Relaxed structures from a DFT study of these cases:
- TiCl4 adsorbed on a full inhibitor layer of butanethiol (bound by BuSH + OH* → C4H9S* + H2O; 2.7 per nm²) on amorphous TiO2 with 4.1 OH per nm²
- the reaction O-H* + TiCl4 → O-TiCl3* + HCl at a full inhibitor layer of butanethiol (bound by BuSH + OH* → C4H9S* + H2O; 2.7 per nm²) on amorphous TiO2 with 4.1 OH per nm²
- the reaction [C4H9S]* + TiCl4 → Cl* + [C4H9S]TiCl3 at a full inhibitor layer of butanethiol (bound by BuSH + OH* → C4H9S* + H2O; 2.7 per nm²) on amorphous TiO2 with 4.1 OH per nm²
- TiCl4 adsorbed on a full inhibitor layer of butanethiol (bound by BuSH + OH* → C4H9S* + H2O; 2.7 per nm²), less one molecule per cell, on amorphous TiO2 with 4.1 OH per nm²
- the reaction O-H* + TiCl4 → O-TiCl3* + HCl at a full inhibitor layer of butanethiol (bound by BuSH + OH* → C4H9S* + H2O; 2.7 per nm²), less one molecule per cell, on amorphous TiO2 with 4.1 OH per nm²
- the reaction [C4H9S]* + TiCl4 → Cl* + [C4H9S]TiCl3 at a full inhibitor layer of butanethiol (bound by BuSH + OH* → C4H9S* + H2O; 2.7 per nm²), less one molecule per cell, on amorphous TiO2 with 4.1 OH per nm²

They can include metastable forms and reference structures, such as a clean host or a free molecule. Learned potentials proposed many of the starting structures, and made any amorphous part.

A slab (C12Cl4H30O72S3Ti37), relaxed in r2SCAN+rVV10 with the first 47 atoms held:
158
Lattice="13 0 0 -6.5 11.2583 0 0 0 27.5" pbc="T T F"
O 7.145 3.862 6
O -3.152 5.491 6.403
O 4.19 3.112 6.476
O 3.922 0.177 6.751
Ti 8.773 4.061 6.781
O -2.293 8.465 6.923
O 9.6 2.466 7.042
Ti 5.65 3.967 7.069
Ti -2.344 6.75 7.476
Ti 3.905 1.723 7.724
O 5.365 5.664 7.66
Ti -2.189 10.043 7.885
O -0.652 6.258 7.987
Ti 9.406 1.253 8.396
O 8.118 4.448 8.43
O 4.618 8.38 8.356
O 4.009 11.092 8.418
O 5.609 2.754 8.466
O 7.615 0.843 8.588
O 2.293 1.978 8.579
O -0.467 9.516 8.633
O -3.709 9.711 8.83
Ti 5.281 6.845 9.042
O 4.681 0.531 9.054
O -3.212 6.684 9.059
O 7.301 7.459 9.077
O 1.489 4.777 9.332
O 6.505 10.214 9.357
Ti 4.756 9.804 9.48
Ti 6.247 1.338 9.596
Ti 8.244 5.801 9.605
Ti 0.101 5.889 9.558
Ti -5.105 9.102 9.731
O 9.809 2.031 9.945
O 3.756 6.204 9.909
Ti 1.299 1.832 10.098
Ti 0.307 9.35 10.187
O 2.165 9.78 10.227
O -0.526 1.768 10.281
O 6.402 5.481 10.282
O 0.693 7.411 10.531
Ti 2.87 4.807 10.566
O -1.097 5.112 10.661
O 4.293 3.589 10.766
O 5.373 8.192 10.752
O -0.17 11.157 10.923
O 1.778 0.325 10.963
O 6.792 2.547 11.118
Ti 10.982 1.444 11.205
O 8.889 5.047 11.159
O 1.805 3.09 11.327
O -1.379 8.982 11.273
O 4.388 10.743 11.257
Ti 5.823 4.22 11.428
O -4.401 8.832 11.458
Ti -2.453 4.965 11.826
Ti 2.676 10.182 11.959
O 1.945 5.519 12.102
O 8.787 0.743 12.197
O 10.661 3.077 12.16
O 4.667 5.576 12.294
Ti 1.555 7.313 12.253
O 3.133 8.138 12.276
Ti -2.823 8.613 12.324
Ti 5.089 7.492 12.362
O -2.478 6.794 12.494
O 0.934 9.353 12.454
Ti -0.7 10.479 12.624
Ti 2.162 0.056 12.726
Ti 7.49 1.888 12.806
O -2.657 10.626 12.761
O 6.807 6.931 12.991
O 11.865 1.205 13.095
Ti 1.864 3.39 13.201
O 6.229 3.858 13.349
O 5.537 8.976 13.409
O 6.305 0.721 13.514
O 2.209 1.633 13.532
O -2.094 4.825 13.747
O -5.58 10.386 13.717
Ti -1.48 3.018 13.887
O 0.584 6.89 13.906
O 3.536 10.382 13.945
Ti 5.462 10.809 13.892
O 0.268 3.627 13.963
H 0.334 5.955 14.005
Ti 7.302 8.308 14.031
O -1.183 9.109 13.971
Ti 4.699 5.019 14.105
O -3.775 8.188 14.078
O 8.343 2.663 14.223
O 3.194 4.047 14.241
Ti -2.901 6.46 14.402
O 4.213 6.789 14.423
Ti 7.407 4.26 15.026
O 8.645 5.578 15.005
Ti -0.307 8.187 15.155
O 10.688 2.644 15.406
O 1.29 9.066 15.448
O 5.883 5.181 15.532
O -1.593 6.893 15.554
Ti 2.845 9.95 15.6
H 4.04 2.164 15.74
O 6.697 7.93 15.671
H 1.634 1.446 15.817
Ti 4.972 7.289 16.035
S 12.199 0.134 16.098
O 8.834 0.355 16.173
Ti 9.095 2.132 16.189
H -5.235 10.144 16.217
H -3.015 11.049 16.248
H -0.324 4.821 16.356
O 3.956 8.736 16.397
O 7.775 3.345 16.534
C 1.747 0.936 16.776
C 4.142 1.781 16.758
H 1.527 6.603 16.815
C -5.657 10.964 16.796
H 5.191 1.521 16.923
H -3.177 8.622 16.896
C 3.222 0.582 16.965
H 2.095 4.253 17.031
H -0.122 3.217 17.057
C -0.049 4.287 17.269
H -0.998 10.328 17.294
H 3.902 2.594 17.447
S -0.884 9.007 17.539
H 1.427 1.634 17.554
H 8.334 6.785 17.606
C 1.355 4.659 17.726
H 11.018 2.495 17.773
S 4.328 5.925 17.788
C 1.54 6.17 17.828
C -2.641 8.579 17.846
H -5.855 10.607 17.809
O 10.079 2.288 17.902
H -2.208 6.472 17.877
H 3.371 0.17 17.969
H -0.79 4.538 18.033
H 0.692 6.603 18.375
C 2.811 6.624 18.535
C -2.747 7.204 18.484
H 2.886 7.71 18.544
H -3.033 9.349 18.51
H 9.171 4.647 18.631
C 8.79 6.779 18.603
H 1.56 4.202 18.701
Cl 7.657 1.305 18.95
C 8.646 5.397 19.227
H 8.24 7.518 19.196
H 7.6 5.094 19.281
Cl 3.479 10.242 19.441
H -2.275 7.219 19.471
Ti 9.864 1.189 19.553
Cl -0.842 1.485 19.624
H 2.809 6.274 19.57
H 9.059 5.374 20.238
Cl 9.539 1.948 21.587

A slab (C12Cl3H29O72S3Ti37), relaxed in r2SCAN+rVV10 with the first 47 atoms held:
156
Lattice="13 0 0 -6.5 11.2583 0 0 0 27.5" pbc="T T F"
O 7.145 3.862 6
O -3.152 5.491 6.403
O 4.19 3.112 6.476
O 3.922 0.177 6.751
Ti 8.773 4.061 6.781
O -2.293 8.465 6.923
O 9.6 2.466 7.042
Ti 5.65 3.967 7.069
Ti -2.344 6.75 7.476
Ti 3.905 1.723 7.724
O 5.365 5.664 7.66
Ti -2.189 10.043 7.885
O -0.652 6.258 7.987
Ti 9.406 1.253 8.396
O 8.118 4.448 8.43
O 4.618 8.38 8.356
O 4.009 11.092 8.418
O 5.609 2.754 8.466
O 7.615 0.843 8.588
O 2.293 1.978 8.579
O -0.467 9.516 8.633
O -3.709 9.711 8.83
Ti 5.281 6.845 9.042
O 4.681 0.531 9.054
O -3.212 6.684 9.059
O 7.301 7.459 9.077
O 1.489 4.777 9.332
O 6.505 10.214 9.357
Ti 4.756 9.804 9.48
Ti 6.247 1.338 9.596
Ti 8.244 5.801 9.605
Ti 0.101 5.889 9.558
Ti -5.105 9.102 9.731
O 9.809 2.031 9.945
O 3.756 6.204 9.909
Ti 1.299 1.832 10.098
Ti 0.307 9.35 10.187
O 2.165 9.78 10.227
O -0.526 1.768 10.281
O 6.402 5.481 10.282
O 0.693 7.411 10.531
Ti 2.87 4.807 10.566
O -1.097 5.112 10.661
O 4.293 3.589 10.766
O 5.373 8.192 10.752
O -0.17 11.157 10.923
O 1.778 0.325 10.963
O 6.779 2.555 11.118
Ti 10.986 1.428 11.195
O 8.886 5.03 11.154
O 1.806 3.091 11.326
O -1.387 8.98 11.257
O 4.382 10.734 11.253
Ti 5.812 4.242 11.44
O -4.397 8.815 11.45
Ti -2.458 4.954 11.82
Ti 2.676 10.142 11.948
O 1.954 5.518 12.099
O 8.78 0.724 12.195
O 10.679 3.055 12.151
O 4.667 5.595 12.312
Ti 1.528 7.307 12.285
O 3.128 8.155 12.32
Ti -2.817 8.605 12.328
Ti 5.077 7.521 12.371
O 0.93 9.347 12.431
O -2.475 6.778 12.487
Ti -0.718 10.439 12.643
Ti 2.16 0.072 12.726
O -2.676 10.642 12.725
Ti 7.464 1.836 12.751
O 6.788 6.948 13.004
O 11.915 1.195 13.084
Ti 1.878 3.406 13.196
O 6.246 3.888 13.367
O 5.523 9.001 13.431
O 6.291 0.714 13.505
O 2.204 1.652 13.54
O -2.14 4.782 13.744
O -5.568 10.375 13.714
Ti -1.446 3.014 13.863
O 0.574 6.894 13.894
O -1.231 9.107 13.921
Ti 5.492 10.834 13.939
O 0.278 3.658 13.952
H 0.308 5.965 13.994
Ti 7.3 8.315 14.042
O 3.572 10.474 14.004
Ti 4.711 5.033 14.127
O -3.794 8.17 14.071
O 8.33 2.609 14.218
O 3.211 4.061 14.24
Ti -2.912 6.446 14.388
O 4.226 6.792 14.483
O 8.604 5.555 14.989
Ti 7.388 4.252 15.061
Ti -0.365 8.255 15.243
O 1.337 9.023 15.312
O 10.744 2.555 15.384
O -1.6 6.844 15.497
H 4.226 2.204 15.606
O 5.876 5.129 15.592
Ti 2.811 9.951 15.598
O 6.696 7.939 15.694
H 1.8 1.581 15.866
Ti 9.055 2.073 15.937
H -5.011 10.267 16.044
S 12.386 0.186 16.146
Ti 4.976 7.343 16.076
H -2.835 11.102 16.108
O 8.782 0.326 16.295
H -0.254 4.728 16.425
O 3.969 8.804 16.422
C 4.379 1.803 16.611
O 7.889 3.301 16.56
H 5.422 1.488 16.701
C -5.423 11.011 16.723
C 1.968 0.992 16.77
H 1.61 6.559 16.76
H -3.147 8.574 16.788
C 3.448 0.622 16.852
H 2.19 4.244 17.129
H 0.001 3.161 17.183
H 4.21 2.614 17.325
S -0.865 9.151 17.325
C 0.041 4.24 17.357
H 1.687 1.626 17.617
H 11.058 2.121 17.586
H 8.452 6.724 17.564
C -2.566 8.585 17.713
H -5.543 10.538 17.7
H 3.67 0.174 17.825
C 1.435 4.677 17.792
C 1.581 6.196 17.798
H -2.072 6.5 17.826
O 10.127 2.149 17.874
S 4.382 6.05 17.902
H -0.709 4.504 18.109
H 0.696 6.651 18.261
C -2.636 7.235 18.407
H -2.996 9.359 18.353
C 2.801 6.726 18.541
H 2.838 7.814 18.499
H 9.386 4.651 18.629
C 8.92 6.759 18.555
H 1.65 4.289 18.795
H 8.345 7.491 19.135
C 8.827 5.389 19.212
H 7.793 5.045 19.274
Ti 9.504 1.31 19.377
Cl 7.341 1.395 19.402
H -2.155 7.302 19.389
Cl 3.741 10.521 19.389
H 2.76 6.425 19.591
H 9.245 5.405 20.222
Cl 10.354 2.332 21.099

A slab (C12Cl4H30O72S3Ti37), relaxed in r2SCAN+rVV10 with the first 47 atoms held:
158
Lattice="13 0 0 -6.5 11.2583 0 0 0 27.5" pbc="T T F"
O 7.145 3.862 6
O -3.152 5.491 6.403
O 4.19 3.112 6.476
O 3.922 0.177 6.751
Ti 8.773 4.061 6.781
O -2.293 8.465 6.923
O 9.6 2.466 7.042
Ti 5.65 3.967 7.069
Ti -2.344 6.75 7.476
Ti 3.905 1.723 7.724
O 5.365 5.664 7.66
Ti -2.189 10.043 7.885
O -0.652 6.258 7.987
Ti 9.406 1.253 8.396
O 8.118 4.448 8.43
O 4.618 8.38 8.356
O 4.009 11.092 8.418
O 5.609 2.754 8.466
O 7.615 0.843 8.588
O 2.293 1.978 8.579
O -0.467 9.516 8.633
O -3.709 9.711 8.83
Ti 5.281 6.845 9.042
O 4.681 0.531 9.054
O -3.212 6.684 9.059
O 7.301 7.459 9.077
O 1.489 4.777 9.332
O 6.505 10.214 9.357
Ti 4.756 9.804 9.48
Ti 6.247 1.338 9.596
Ti 8.244 5.801 9.605
Ti 0.101 5.889 9.558
Ti -5.105 9.102 9.731
O 9.809 2.031 9.945
O 3.756 6.204 9.909
Ti 1.299 1.832 10.098
Ti 0.307 9.35 10.187
O 2.165 9.78 10.227
O -0.526 1.768 10.281
O 6.402 5.481 10.282
O 0.693 7.411 10.531
Ti 2.87 4.807 10.566
O -1.097 5.112 10.661
O 4.293 3.589 10.766
O 5.373 8.192 10.752
O -0.17 11.157 10.923
O 1.778 0.325 10.963
O 6.78 2.576 11.126
Ti 10.992 1.409 11.2
O 8.899 5.039 11.156
O 4.372 10.719 11.245
O 1.801 3.091 11.333
O -1.356 8.968 11.296
O -4.417 8.726 11.433
Ti 5.793 4.274 11.464
Ti -2.449 4.925 11.826
Ti 2.676 10.096 11.921
O 1.955 5.519 12.1
O 10.691 3.031 12.16
O 8.826 0.671 12.261
O 4.651 5.636 12.335
Ti 1.532 7.314 12.281
Ti -2.851 8.562 12.292
Ti 5.099 7.566 12.386
O 3.139 8.173 12.35
O 0.946 9.332 12.423
O -2.415 6.758 12.49
Ti 2.194 0.118 12.736
Ti 7.491 1.806 12.701
Ti -0.738 10.404 12.663
O -2.683 10.568 12.718
O 6.808 6.983 12.941
O 11.9 1.158 13.103
Ti 1.886 3.438 13.211
O 6.213 3.967 13.405
O 5.553 9.075 13.397
O 6.275 0.731 13.478
O 2.272 1.697 13.552
O -5.487 10.37 13.672
O -2.142 4.755 13.751
Ti -1.448 2.974 13.886
O 0.578 6.923 13.876
Ti 7.369 8.362 13.946
O 0.279 3.639 13.956
H 0.28 6.004 13.979
O -3.71 8.175 14.036
O 8.291 2.666 14.14
O -1.064 9.262 14.091
Ti 5.533 10.861 14.072
Ti 4.728 5.073 14.154
O 3.206 4.142 14.268
Ti -2.853 6.43 14.387
O 3.694 10.526 14.409
O 4.308 6.87 14.553
O 8.612 5.577 14.976
H 7.126 0.291 15.073
Ti 7.415 4.277 15.076
H 4.535 1.655 15.222
Ti -0.257 8.257 15.334
O 10.687 2.503 15.368
H -3.717 11.009 15.368
O -1.523 6.831 15.458
O 1.48 8.95 15.466
O 7.91 0.342 15.647
O 6.771 7.968 15.569
O 5.896 5.176 15.652
Ti 8.981 1.941 15.84
H 1.983 6.411 15.9
Ti 2.795 10.068 15.947
S -0.173 0.444 16.081
Ti 5.111 7.322 16.127
H 2.276 2.08 16.183
C 4.407 1.766 16.303
C -3.876 11.236 16.426
O 8.014 3.27 16.533
H 4.66 2.793 16.58
H 0.225 4.876 16.588
O 4.209 8.873 16.62
C 2.978 1.428 16.711
H 1.769 4.047 16.694
H -5.431 9.74 16.722
H 5.121 1.1 16.798
O 9.826 0.537 16.949
C -5.266 10.807 16.866
C 1.861 6.178 16.96
H -3.17 8.076 16.959
H -3.169 10.591 16.959
H 10.79 0.592 17.112
C 1.168 4.838 17.153
H 1.291 6.979 17.441
S -0.982 9.013 17.399
S 3.541 6.176 17.706
H 2.846 1.626 17.781
H 8.798 6.016 17.845
H -1.686 6.18 17.781
C -2.535 8.149 17.846
H -5.413 11.017 17.928
H -0.804 3.19 18.124
H 0.714 2.342 18.371
Cl 6.174 7.322 18.382
Cl 2.029 9.468 18.431
H 10.142 4.034 18.53
C -2.291 6.781 18.465
C 0.863 4.492 18.605
H -3.04 8.807 18.559
C 0.107 3.176 18.728
Ti 4.066 8.476 18.748
C 9.401 6.053 18.759
H 0.277 5.305 19.048
H 1.797 4.442 19.173
C 9.623 4.64 19.276
Cl 5.213 10.327 19.274
H -1.71 6.899 19.385
H 8.677 4.147 19.502
H 8.817 6.629 19.484
H -0.178 2.968 19.76
H 10.233 4.64 20.183
Cl 3.632 7.715 20.765

A slab (C8ClH21O72S2Ti36), relaxed in r2SCAN+rVV10 with the first 47 atoms held:
140
Lattice="13 0 0 -6.5 11.2583 0 0 0 27.5" pbc="T T F"
O 7.145 3.862 6
O -3.152 5.491 6.403
O 4.19 3.112 6.476
O 3.922 0.177 6.751
Ti 8.773 4.061 6.781
O -2.293 8.465 6.923
O 9.6 2.466 7.042
Ti 5.65 3.967 7.069
Ti -2.344 6.75 7.476
Ti 3.905 1.723 7.724
O 5.365 5.664 7.66
Ti -2.189 10.043 7.885
O -0.652 6.258 7.987
Ti 9.406 1.253 8.396
O 8.118 4.448 8.43
O 4.618 8.38 8.356
O 4.009 11.092 8.418
O 5.609 2.754 8.466
O 7.615 0.843 8.588
O 2.293 1.978 8.579
O -0.467 9.516 8.633
O -3.709 9.711 8.83
Ti 5.281 6.845 9.042
O 4.681 0.531 9.054
O -3.212 6.684 9.059
O 7.301 7.459 9.077
O 1.489 4.777 9.332
O 6.505 10.214 9.357
Ti 4.756 9.804 9.48
Ti 6.247 1.338 9.596
Ti 8.244 5.801 9.605
Ti 0.101 5.889 9.558
Ti -5.105 9.102 9.731
O 9.809 2.031 9.945
O 3.756 6.204 9.909
Ti 1.299 1.832 10.098
Ti 0.307 9.35 10.187
O 2.165 9.78 10.227
O -0.526 1.768 10.281
O 6.402 5.481 10.282
O 0.693 7.411 10.531
Ti 2.87 4.807 10.566
O -1.097 5.112 10.661
O 4.293 3.589 10.766
O 5.373 8.192 10.752
O -0.17 11.157 10.923
O 1.778 0.325 10.963
O 6.785 2.589 11.066
Ti 10.989 1.409 11.191
O 8.91 5.035 11.153
O 4.382 10.718 11.248
O 1.801 3.087 11.335
O -1.351 8.962 11.337
O -4.431 8.718 11.43
Ti 5.8 4.269 11.452
Ti -2.444 4.923 11.834
Ti 2.674 10.137 11.951
O 1.962 5.52 12.103
O 8.784 0.711 12.176
O 10.707 3.03 12.162
Ti 1.534 7.311 12.287
Ti -2.875 8.55 12.289
O 4.679 5.632 12.361
Ti 5.082 7.541 12.376
O 3.147 8.151 12.364
O 0.955 9.343 12.443
O -2.427 6.751 12.508
Ti 2.179 0.084 12.728
Ti 7.449 1.84 12.663
Ti -0.738 10.395 12.677
O -2.702 10.527 12.75
O 6.818 6.974 12.973
O 11.936 1.151 13.073
Ti 1.892 3.405 13.213
O 6.289 3.918 13.326
O 6.218 0.783 13.427
O 2.247 1.654 13.548
O 5.523 9 13.49
O -5.54 10.339 13.644
O -2.139 4.745 13.775
Ti -1.439 2.971 13.887
O 0.55 6.931 13.871
O 0.289 3.624 13.97
H 0.278 6.005 13.984
O -3.726 8.183 14.041
Ti 7.35 8.326 13.995
Ti 5.521 10.844 14.005
O 8.333 2.628 14.11
O 3.584 10.534 14.082
O 3.245 4.064 14.236
Ti 4.765 5.006 14.184
O -0.994 9.364 14.193
Ti -2.868 6.425 14.405
O 4.329 6.752 14.665
H 7.067 0.316 14.967
Ti 7.472 4.202 15.043
O 8.599 5.59 14.989
H 4.508 1.614 15.303
O 10.703 2.413 15.346
Ti -0.248 8.251 15.383
H -3.807 11.055 15.378
O 7.871 0.306 15.515
O -1.565 6.869 15.492
O 1.513 8.824 15.544
O 5.908 4.866 15.644
O 6.794 7.948 15.674
Ti 2.797 10.059 15.675
Ti 8.985 1.868 15.785
S -0.24 0.447 16.044
Ti 5.079 7.525 16.142
H 2.242 2.129 16.218
O 4.2 9.063 16.345
C 2.537 0.003 16.441
C 4.36 1.724 16.382
O 8.085 3.197 16.517
H 4.657 2.734 16.666
H -5.495 9.749 16.726
C 2.908 1.444 16.752
O 9.76 0.362 16.872
H 5.031 1.02 16.883
C -5.352 10.818 16.867
H 10.725 0.393 17.033
H -3.043 8.385 16.961
H -3.254 10.608 16.96
S -0.768 8.981 17.516
H 8.603 6.456 17.635
H 2.755 1.629 17.821
H -1.923 6.286 17.895
C -2.457 8.366 17.883
H -5.512 11.037 17.926
Cl 4.897 6.533 18.121
C -2.501 6.981 18.509
C 9.061 6.48 18.631
H -2.894 9.101 18.565
H 9.558 4.373 18.683
H 8.469 7.191 19.217
H 7.949 4.739 19.297
C 8.979 5.097 19.261
H -2.022 7.008 19.493
H 9.373 5.106 20.28

A slab (C12Cl4H30O72S3Ti37), relaxed in r2SCAN+rVV10 with the first 47 atoms held:
158
Lattice="13 0 0 -6.5 11.2583 0 0 0 27.5" pbc="T T F"
O 7.145 3.862 6
O -3.152 5.491 6.403
O 4.19 3.112 6.476
O 3.922 0.177 6.751
Ti 8.773 4.061 6.781
O -2.293 8.465 6.923
O 9.6 2.466 7.042
Ti 5.65 3.967 7.069
Ti -2.344 6.75 7.476
Ti 3.905 1.723 7.724
O 5.365 5.664 7.66
Ti -2.189 10.043 7.885
O -0.652 6.258 7.987
Ti 9.406 1.253 8.396
O 8.118 4.448 8.43
O 4.618 8.38 8.356
O 4.009 11.092 8.418
O 5.609 2.754 8.466
O 7.615 0.843 8.588
O 2.293 1.978 8.579
O -0.467 9.516 8.633
O -3.709 9.711 8.83
Ti 5.281 6.845 9.042
O 4.681 0.531 9.054
O -3.212 6.684 9.059
O 7.301 7.459 9.077
O 1.489 4.777 9.332
O 6.505 10.214 9.357
Ti 4.756 9.804 9.48
Ti 6.247 1.338 9.596
Ti 8.244 5.801 9.605
Ti 0.101 5.889 9.558
Ti -5.105 9.102 9.731
O 9.809 2.031 9.945
O 3.756 6.204 9.909
Ti 1.299 1.832 10.098
Ti 0.307 9.35 10.187
O 2.165 9.78 10.227
O -0.526 1.768 10.281
O 6.402 5.481 10.282
O 0.693 7.411 10.531
Ti 2.87 4.807 10.566
O -1.097 5.112 10.661
O 4.293 3.589 10.766
O 5.373 8.192 10.752
O -0.17 11.157 10.923
O 1.778 0.325 10.963
O 6.78 2.572 11.077
Ti 10.994 1.431 11.201
O 8.912 5.04 11.154
O 1.802 3.09 11.327
O -1.386 8.979 11.285
O 4.379 10.738 11.262
O -4.387 8.758 11.423
Ti 5.799 4.265 11.451
Ti -2.448 4.955 11.845
Ti 2.673 10.135 11.942
O 1.964 5.522 12.102
O 8.756 0.709 12.181
O 10.693 3.052 12.164
O 4.678 5.613 12.343
Ti 1.519 7.302 12.283
Ti -2.852 8.576 12.334
Ti 5.08 7.528 12.381
O 3.124 8.16 12.353
O 0.928 9.341 12.407
O -2.457 6.764 12.542
Ti -0.74 10.392 12.634
Ti 2.17 0.088 12.726
Ti 7.435 1.838 12.687
O -2.686 10.577 12.774
O 6.798 7.007 12.976
O 11.985 1.193 13.102
Ti 1.865 3.41 13.2
O 6.276 3.89 13.325
O 6.227 0.733 13.462
O 5.472 9.006 13.504
O 2.195 1.66 13.557
O -5.552 10.356 13.628
O -2.196 4.768 13.806
O 0.462 6.853 13.818
Ti -1.471 3.014 13.888
O 0.258 3.688 13.945
H 0.343 5.908 14.017
O -1.111 9.104 14.002
Ti 5.496 10.839 13.977
O 8.332 2.627 14.122
O -3.787 8.187 14.063
Ti 7.293 8.342 14.065
O 3.573 10.586 14.075
O 3.211 4.046 14.234
Ti 4.726 4.993 14.18
Ti -2.971 6.445 14.429
O 4.294 6.739 14.59
H 7.084 0.382 14.943
O 8.497 5.604 14.911
Ti 7.421 4.182 15.046
O 1.438 8.998 15.174
O 10.739 2.373 15.346
Ti -0.197 8.218 15.274
O 7.85 0.371 15.547
H 0.503 1.929 15.477
O -1.731 6.908 15.635
Ti 2.752 10.124 15.635
O 5.835 4.799 15.651
O 6.704 7.892 15.686
Ti 9.005 1.903 15.815
H -2.198 10.782 15.821
H 1.744 0.837 16.059
Ti 4.954 7.5 16.132
S 6.092 11.065 16.215
C 0.743 1.223 16.268
O 3.973 8.988 16.398
O 8.082 3.234 16.523
H 5.241 1.756 16.611
O 9.71 0.393 16.905
H 1.091 3.895 16.886
H -3.262 9.866 16.907
C -2.339 10.445 16.852
Cl 0.73 6.714 17.048
H 10.683 0.386 17.052
H 2.533 2.97 17.244
S -0.956 9.309 17.271
C 5.312 1.334 17.624
C 0.68 1.92 17.617
C 1.522 3.193 17.607
Cl -1.938 4.597 17.59
H 6.259 0.788 17.662
H 3.211 0.887 17.722
Ti -1.671 6.816 17.715
C 4.162 0.355 17.83
H -0.358 2.178 17.849
Cl -3.8 7.465 17.821
S 4.646 6.211 17.989
H 6.361 8.519 18.329
H 1.02 1.238 18.404
H 6.149 3.143 18.479
H 4.4 3.042 18.608
C 5.32 2.456 18.65
H 3.372 8.092 18.841
H 5.284 9.801 18.858
H -2.321 11.227 18.855
C 1.591 3.842 18.981
H 2.2 4.747 18.95
C 5.963 9.022 19.22
H 0.594 4.118 19.332
C 4.037 7.356 19.295
H -5.305 10.321 19.337
H 5.414 2.053 19.661
H 2.033 3.162 19.714
Cl -1.087 6.99 19.844
H 3.441 6.727 19.958
C 7.124 9.646 19.979
C 5.178 8.021 20.052
H 7.813 8.878 20.338
H 5.853 7.252 20.441
H 6.774 10.216 20.842
H 4.746 8.53 20.923

A slab (C12Cl4H30O72S3Ti37), relaxed in r2SCAN+rVV10 with the first 47 atoms held:
158
Lattice="13 0 0 -6.5 11.2583 0 0 0 27.5" pbc="T T F"
O 7.145 3.862 6
O -3.152 5.491 6.403
O 4.19 3.112 6.476
O 3.922 0.177 6.751
Ti 8.773 4.061 6.781
O -2.293 8.465 6.923
O 9.6 2.466 7.042
Ti 5.65 3.967 7.069
Ti -2.344 6.75 7.476
Ti 3.905 1.723 7.724
O 5.365 5.664 7.66
Ti -2.189 10.043 7.885
O -0.652 6.258 7.987
Ti 9.406 1.253 8.396
O 8.118 4.448 8.43
O 4.618 8.38 8.356
O 4.009 11.092 8.418
O 5.609 2.754 8.466
O 7.615 0.843 8.588
O 2.293 1.978 8.579
O -0.467 9.516 8.633
O -3.709 9.711 8.83
Ti 5.281 6.845 9.042
O 4.681 0.531 9.054
O -3.212 6.684 9.059
O 7.301 7.459 9.077
O 1.489 4.777 9.332
O 6.505 10.214 9.357
Ti 4.756 9.804 9.48
Ti 6.247 1.338 9.596
Ti 8.244 5.801 9.605
Ti 0.101 5.889 9.558
Ti -5.105 9.102 9.731
O 9.809 2.031 9.945
O 3.756 6.204 9.909
Ti 1.299 1.832 10.098
Ti 0.307 9.35 10.187
O 2.165 9.78 10.227
O -0.526 1.768 10.281
O 6.402 5.481 10.282
O 0.693 7.411 10.531
Ti 2.87 4.807 10.566
O -1.097 5.112 10.661
O 4.293 3.589 10.766
O 5.373 8.192 10.752
O -0.17 11.157 10.923
O 1.778 0.325 10.963
O 6.78 2.572 11.08
Ti 10.994 1.43 11.201
O 8.912 5.039 11.155
O 1.802 3.09 11.327
O -1.385 8.979 11.283
O 4.379 10.738 11.262
O -4.387 8.76 11.424
Ti 5.799 4.266 11.451
Ti -2.449 4.954 11.845
Ti 2.675 10.131 11.944
O 1.962 5.521 12.104
O 8.761 0.708 12.182
O 10.696 3.053 12.163
O 4.676 5.614 12.339
Ti 1.519 7.301 12.282
Ti -2.851 8.577 12.334
Ti 5.081 7.528 12.382
O 3.123 8.162 12.352
O 0.928 9.342 12.408
O -2.458 6.765 12.54
Ti -0.739 10.393 12.633
Ti 2.17 0.088 12.726
Ti 7.44 1.834 12.684
O -2.684 10.579 12.772
O 6.797 7.007 12.976
O 11.986 1.192 13.104
Ti 1.868 3.411 13.2
O 6.27 3.896 13.329
O 6.231 0.73 13.464
O 5.474 9.008 13.502
O 2.201 1.661 13.554
O -5.551 10.359 13.634
O -2.192 4.769 13.806
O 0.461 6.855 13.819
Ti -1.467 3.015 13.888
O 0.262 3.684 13.949
H 0.343 5.911 14.022
O -1.116 9.102 14
Ti 5.495 10.839 13.977
O 8.329 2.63 14.119
O -3.788 8.187 14.062
Ti 7.292 8.343 14.066
O 3.571 10.585 14.075
O 3.213 4.048 14.235
Ti 4.725 4.998 14.177
Ti -2.97 6.446 14.427
O 4.289 6.746 14.58
H 7.084 0.388 14.941
O 8.496 5.606 14.906
Ti 7.416 4.187 15.043
O 1.429 9.008 15.179
O 10.737 2.374 15.343
Ti -0.202 8.219 15.272
O 7.848 0.377 15.549
H 0.526 1.91 15.471
O -1.733 6.907 15.636
Ti 2.75 10.126 15.636
O 5.834 4.817 15.65
O 6.701 7.891 15.686
Ti 9.004 1.909 15.814
H -2.253 10.756 15.858
H 1.749 0.81 16.078
Ti 4.949 7.497 16.128
S 6.086 11.061 16.219
C 0.75 1.209 16.272
O 3.968 8.984 16.395
O 8.08 3.241 16.519
H 5.094 1.77 16.6
O 9.71 0.396 16.904
H 1.135 3.879 16.878
C -2.369 10.416 16.891
H 10.683 0.389 17.05
Cl 0.736 6.703 17.037
H -3.284 9.826 16.966
H 2.555 2.931 17.27
S -0.964 9.295 17.281
H 6.212 0.815 17.563
C 5.251 1.338 17.601
C 0.677 1.916 17.614
C 1.541 3.174 17.612
Cl -1.925 4.579 17.574
Ti -1.664 6.798 17.716
H 3.171 0.825 17.817
H -0.36 2.192 17.828
Cl -3.797 7.429 17.837
C 4.143 0.325 17.871
S 4.64 6.211 17.99
H 0.993 1.233 18.411
H 6.096 3.166 18.407
H 6.37 8.5 18.355
C 5.309 2.447 18.64
H 4.368 2.998 18.691
H 3.369 8.102 18.823
H 5.296 9.794 18.863
H -2.271 11.196 18.892
C 1.595 3.832 18.982
H 2.225 4.723 18.958
C 5.963 9.009 19.238
H 0.597 4.134 19.308
C 4.021 7.361 19.287
H -5.3 10.301 19.38
H 5.51 2.035 19.633
H 2.003 3.147 19.73
Cl -1.073 6.957 19.845
H 3.408 6.737 19.941
C 7.117 9.627 20.013
C 5.155 8.018 20.061
H 7.797 8.855 20.381
H 5.816 7.243 20.464
H 4.713 8.534 20.923
H 6.759 10.199 20.873
